Relaxed structures: Mg2InN

Films of Mg2InN with (11-20) faces were cut to different thicknesses. Each has the bulk's composition, and bare surfaces. Indices refer to the conventional cell of the ordered crystal (P63/mmc). The in-plane lattice was held at the bulk's, and all atoms relaxed.

Mg2InN (P63/mmc), relaxed in PBEsol:
{"group": "P6_3/mmc", "cell": {"a": 3.21, "c": 15.114}, "sites": [["In", "2c", "1/3", "2/3", 0.25], ["Mg", "4f", "1/3", "2/3", 0.5682], ["N", "2a", 0, 0, 0]]}

The (11-20) surface of Mg2InN (P63/mmc), 4.8 Å film, relaxed in r2SCAN:
24
Lattice="15.2225 0 0 0 5.5626 0 0 0 16.2097" pbc="T T F"
In 11.417 0.401 6.443
In 3.806 5.161 6.443
Mg 1.094 1.14 6.597
Mg 6.517 1.14 6.597
N 0 2.781 6.595
N 7.611 2.781 6.595
Mg 8.705 4.422 6.597
Mg 14.129 4.422 6.597
N 0 0 8.105
N 7.611 0 8.105
Mg 8.674 1.797 8.105
Mg 14.16 1.797 8.105
In 3.806 2.381 8.105
In 11.417 3.181 8.105
Mg 1.063 3.766 8.105
Mg 6.549 3.766 8.105
Mg 1.094 1.14 9.613
Mg 6.517 1.14 9.613
N 0 2.781 9.615
N 7.611 2.781 9.615
Mg 8.705 4.422 9.613
Mg 14.129 4.422 9.613
In 11.417 0.401 9.767
In 3.806 5.161 9.767

The (11-20) surface of Mg2InN (P63/mmc), 4.8 Å film, relaxed in PBEsol:
24
Lattice="15.114 0 0 0 5.5595 0 0 0 16.2097" pbc="T T F"
In 11.335 0.472 6.473
In 3.778 5.087 6.473
Mg 1.096 1.131 6.593
Mg 6.461 1.131 6.593
N 0 2.78 6.587
N 7.557 2.78 6.587
Mg 8.653 4.429 6.593
Mg 14.018 4.429 6.593
N 0 0 8.105
N 7.557 0 8.105
Mg 8.628 1.8 8.105
Mg 14.043 1.8 8.105
In 3.778 2.31 8.105
In 11.335 3.25 8.105
Mg 1.071 3.76 8.105
Mg 6.486 3.76 8.105
Mg 1.096 1.131 9.617
Mg 6.461 1.131 9.617
N 0 2.78 9.622
N 7.557 2.78 9.622
Mg 8.653 4.429 9.617
Mg 14.018 4.429 9.617
In 11.335 0.472 9.737
In 3.778 5.087 9.737

The (11-20) surface of Mg2InN (P63/mmc), 6.4 Å film, relaxed in r2SCAN:
32
Lattice="15.2225 0 0 0 5.5626 0 0 0 17.8146" pbc="T T F"
Mg 1.089 1.139 6.635
Mg 6.522 1.139 6.635
N 0 2.781 6.627
N 7.611 2.781 6.627
Mg 8.701 4.424 6.635
Mg 14.133 4.424 6.635
In 11.417 0.429 7.005
In 3.806 5.134 7.005
In 3.806 2.334 7.683
In 11.417 3.228 7.683
N 0 0 8.02
N 7.611 0 8.02
Mg 8.665 1.811 8.091
Mg 14.169 1.811 8.091
Mg 1.053 3.752 8.091
Mg 6.558 3.752 8.091
Mg 1.053 0.97 9.724
Mg 6.558 0.97 9.724
Mg 8.665 4.592 9.724
Mg 14.169 4.592 9.724
N 0 2.781 9.794
N 7.611 2.781 9.794
In 11.417 0.447 10.131
In 3.806 5.116 10.131
In 3.806 2.353 10.809
In 11.417 3.21 10.809
N 0 0 11.187
N 7.611 0 11.187
Mg 8.701 1.642 11.179
Mg 14.133 1.642 11.179
Mg 1.089 3.92 11.179
Mg 6.522 3.92 11.179

The (11-20) surface of Mg2InN (P63/mmc), 6.4 Å film, relaxed in PBEsol:
32
Lattice="15.114 0 0 0 5.5595 0 0 0 17.8146" pbc="T T F"
Mg 1.09 1.133 6.629
Mg 6.467 1.133 6.629
N 0 2.78 6.619
N 7.557 2.78 6.619
Mg 8.647 4.427 6.629
Mg 14.024 4.427 6.629
In 11.335 0.459 7.036
In 3.778 5.1 7.036
In 3.778 2.304 7.689
In 11.335 3.255 7.689
N 0 0 8.02
N 7.557 0 8.02
Mg 8.616 1.815 8.098
Mg 14.055 1.815 8.098
Mg 1.059 3.744 8.098
Mg 6.498 3.744 8.098
Mg 1.059 0.964 9.716
Mg 6.498 0.964 9.716
Mg 8.616 4.595 9.716
Mg 14.055 4.595 9.716
N 0 2.78 9.795
N 7.557 2.78 9.795
In 11.335 0.475 10.126
In 3.778 5.084 10.126
In 3.778 2.321 10.778
In 11.335 3.239 10.778
N 0 0 11.196
N 7.557 0 11.196
Mg 8.647 1.647 11.185
Mg 14.024 1.647 11.185
Mg 1.09 3.913 11.185
Mg 6.467 3.913 11.185

The (11-20) surface of Mg2InN (P63/mmc), 8.0 Å film, relaxed in r2SCAN:
40
Lattice="15.2225 0 0 0 5.5626 0 0 0 19.4194" pbc="T T F"
Mg 1.101 1.14 6.637
Mg 6.511 1.14 6.637
N 0 2.781 6.587
N 7.611 2.781 6.587
Mg 8.712 4.423 6.637
Mg 14.122 4.423 6.637
In 11.417 0.551 6.686
In 3.806 5.011 6.686
N 0 0 8.06
N 7.611 0 8.06
Mg 8.659 1.833 8.085
Mg 14.174 1.833 8.085
In 3.806 2.132 8.076
In 11.417 3.431 8.076
Mg 1.048 3.729 8.085
Mg 6.563 3.729 8.085
In 11.417 0.776 9.71
Mg 1.022 0.956 9.71
Mg 6.589 0.956 9.71
N 0 2.781 9.71
N 7.611 2.781 9.71
Mg 8.634 4.606 9.71
Mg 14.2 4.606 9.71
In 3.806 4.787 9.71
Mg 8.659 1.833 11.334
Mg 14.174 1.833 11.334
In 3.806 2.132 11.343
In 11.417 3.431 11.343
Mg 1.048 3.729 11.334
Mg 6.563 3.729 11.334
N 0 0 11.359
N 7.611 0 11.359
In 11.417 0.551 12.733
In 3.806 5.011 12.733
Mg 1.101 1.14 12.782
Mg 6.511 1.14 12.782
N 0 2.781 12.833
N 7.611 2.781 12.833
Mg 8.712 4.423 12.782
Mg 14.122 4.423 12.782

The (11-20) surface of Mg2InN (P63/mmc), 8.0 Å film, relaxed in PBEsol:
40
Lattice="15.114 0 0 0 5.5595 0 0 0 19.4194" pbc="T T F"
Mg 1.103 1.132 6.631
Mg 6.454 1.132 6.631
N 0 2.78 6.576
N 7.557 2.78 6.576
Mg 8.66 4.427 6.631
Mg 14.011 4.427 6.631
In 11.335 0.583 6.693
In 3.778 4.976 6.693
N 0 0 8.057
N 7.557 0 8.057
Mg 8.61 1.834 8.087
Mg 14.061 1.834 8.087
In 3.778 2.108 8.085
In 11.335 3.451 8.085
Mg 1.053 3.726 8.087
Mg 6.504 3.726 8.087
In 11.335 0.775 9.71
Mg 1.032 0.952 9.71
Mg 6.525 0.952 9.71
N 0 2.78 9.71
N 7.557 2.78 9.71
Mg 8.589 4.607 9.71
Mg 14.082 4.607 9.71
In 3.778 4.784 9.71
Mg 8.61 1.834 11.332
Mg 14.061 1.834 11.332
In 3.778 2.108 11.335
In 11.335 3.451 11.335
Mg 1.053 3.726 11.332
Mg 6.504 3.726 11.332
N 0 0 11.362
N 7.557 0 11.362
In 11.335 0.583 12.726
In 3.778 4.976 12.726
Mg 1.103 1.132 12.789
Mg 6.454 1.132 12.789
N 0 2.78 12.844
N 7.557 2.78 12.844
Mg 8.66 4.427 12.789
Mg 14.011 4.427 12.789
